Relaxed surfaces of Zn2I5Cl (Pmma)

Miller indices refer to the conventional cell with roughly a = 24.8 Å, b = 4.3 Å, c = 6.0 Å. A slab's termination, or an adsorbate's site, needn't be the most stable one. Unless it was free, the lattice is the bulk crystal's, which may come from another functional.

A (101) slab (8 Cl, 40 I and 16 Zn atoms), relaxed in r2SCAN with the first 38 atoms held:
64
Lattice="8.4162 0 0 0 24.4269 0 0 0 29.7974" pbc="T T F"
I 2.104 10.753 11.793
I 6.312 10.753 11.793
I 0 14.714 11.819
I 4.208 14.714 11.819
I 2.104 18.675 11.845
I 6.312 18.675 11.845
I 2.104 6.741 12.878
I 6.312 6.741 12.878
I 0 0.874 13.3
I 4.208 0.874 13.3
Zn 0 11.02 13.351
Zn 4.208 11.02 13.351
Zn 0 7.296 14.358
Zn 4.208 7.296 14.358
I 0 13.397 14.44
I 4.208 13.397 14.44
Cl 0 21.608 14.727
Cl 4.208 21.608 14.727
I 0 3.334 14.899
I 4.208 3.334 14.899
Cl 0 9.487 15.07
Cl 4.208 9.487 15.07
I 0 17.698 15.357
I 4.208 17.698 15.357
Zn 0 23.799 15.439
Zn 4.208 23.799 15.439
Zn 0 20.075 16.447
Zn 4.208 20.075 16.447
I 0 5.794 16.498
I 4.208 5.794 16.498
I 2.104 24.354 16.919
I 6.312 24.354 16.919
I 2.104 12.42 17.952
I 6.312 12.42 17.952
I 0 16.381 17.979
I 4.208 16.381 17.979
I 2.104 20.342 18.005
I 6.312 20.342 18.005
I 0.275 23.351 6.739
I 3.933 23.351 6.739
Cl 0.001 19.87 8.524
Cl 4.207 19.87 8.524
Zn 0.056 22.156 8.982
Zn 4.152 22.156 8.982
I 0 16.032 9.219
I 4.208 16.033 9.219
Zn 0.001 18.445 10.285
Zn 4.208 18.445 10.284
I 6.312 22.804 10.372
I 2.104 22.683 10.576
I 6.31 8.407 19.202
I 2.08 8.292 19.407
Zn 4.209 12.643 19.52
Zn 8.415 12.704 19.496
I 4.208 15.046 20.586
I 0 15.085 20.595
Zn 8.351 9.014 20.74
Zn 4.25 8.91 20.802
Cl 4.21 11.186 21.271
Cl 8.411 11.267 21.262
I 3.246 3.408 22.451
I 1.5 5.532 22.749
I 4.473 7.566 22.96
I 8.12 7.975 23.121

A (101) slab (8 Cl, 40 I and 16 Zn atoms), relaxed in r2SCAN with the first 38 atoms held:
64
Lattice="8.4162 0 0 0 24.4269 0 0 0 29.7974" pbc="T T F"
I 2.104 10.753 11.793
I 6.312 10.753 11.793
I 0 14.714 11.819
I 4.208 14.714 11.819
I 2.104 18.675 11.845
I 6.312 18.675 11.845
I 2.104 6.741 12.878
I 6.312 6.741 12.878
I 0 0.874 13.3
I 4.208 0.874 13.3
Zn 0 11.02 13.351
Zn 4.208 11.02 13.351
Zn 0 7.296 14.358
Zn 4.208 7.296 14.358
I 0 13.397 14.44
I 4.208 13.397 14.44
Cl 0 21.608 14.727
Cl 4.208 21.608 14.727
I 0 3.334 14.899
I 4.208 3.334 14.899
Cl 0 9.487 15.07
Cl 4.208 9.487 15.07
I 0 17.698 15.357
I 4.208 17.698 15.357
Zn 0 23.799 15.439
Zn 4.208 23.799 15.439
Zn 0 20.075 16.447
Zn 4.208 20.075 16.447
I 0 5.794 16.498
I 4.208 5.794 16.498
I 2.104 24.354 16.919
I 6.312 24.354 16.919
I 2.104 12.42 17.952
I 6.312 12.42 17.952
I 0 16.381 17.979
I 4.208 16.381 17.979
I 2.104 20.342 18.005
I 6.312 20.342 18.005
I 0.304 23.337 6.727
I 3.904 23.338 6.727
Cl 0.003 19.863 8.52
Cl 4.205 19.863 8.52
Zn 0.065 22.152 8.972
Zn 4.143 22.152 8.971
I 0 16.032 9.219
I 4.208 16.032 9.219
Zn 0.001 18.446 10.285
Zn 4.207 18.446 10.285
I 6.312 22.805 10.346
I 2.104 22.677 10.575
I 6.32 8.405 19.133
I 2.086 8.383 19.234
Zn 4.209 12.619 19.521
Zn 8.415 12.675 19.501
I 4.208 15.037 20.578
I 0.001 15.072 20.586
Zn 4.234 8.874 20.713
Zn 8.378 8.977 20.673
Cl 4.22 11.148 21.25
Cl 8.403 11.228 21.249
I 2.93 3.155 21.329
I 1.409 5.317 22.137
I 4.367 7.459 22.818
I 8.226 7.82 22.985
